Relaxed crystal structures

U3Ni2P2 (C2/m), relaxed in r2SCAN:
{"group": "C2/m", "cell": {"a": 7.191, "b": 3.847, "c": 10.587, "beta": 100.29}, "sites": [["U", "2a", 0, 0, 0], ["U", "4i", 0.4383, 0, 0.3187], ["Ni", "4i", 0.1608, 0, 0.4979], ["P", "4i", 0.2814, 0, 0.8431]]}

UNi2 (P6/mmm), relaxed in r2SCAN:
{"group": "P6/mmm", "cell": {"a": 4.2, "c": 2.883}, "sites": [["U", "1a", 0, 0, 0], ["Ni", "2d", "1/3", "2/3", 0.5]]}

U2NiP2 (P63/mmc), relaxed in r2SCAN:
{"group": "P6_3/mmc", "cell": {"a": 3.891, "c": 14.676}, "sites": [["U", "4f", "1/3", "2/3", 0.1158], ["P", "2a", 0, 0, 0], ["Ni", "2b", 0, 0, 0.25], ["P", "2d", "1/3", "2/3", 0.75]]}

U2AsP (P63/mmc), relaxed in r2SCAN:
{"group": "P6_3/mmc", "cell": {"a": 3.973, "c": 14.405}, "sites": [["U", "4f", "1/3", "2/3", 0.1251], ["As", "2a", 0, 0, 0], ["P", "2d", "1/3", "2/3", 0.75]]}

U2FeP2 (P63/mmc), relaxed in r2SCAN:
{"group": "P6_3/mmc", "cell": {"a": 4.009, "c": 13.753}, "sites": [["U", "4f", "1/3", "2/3", 0.1206], ["P", "2a", 0, 0, 0], ["Fe", "2b", 0, 0, 0.25], ["P", "2d", "1/3", "2/3", 0.75]]}

U2FeP2 (P63/mmc), relaxed in PBE:
{"group": "P6_3/mmc", "cell": {"a": 3.927, "c": 13.574}, "sites": [["U", "4f", "1/3", "2/3", 0.121], ["P", "2a", 0, 0, 0], ["Fe", "2b", 0, 0, 0.25], ["P", "2d", "1/3", "2/3", 0.75]]}
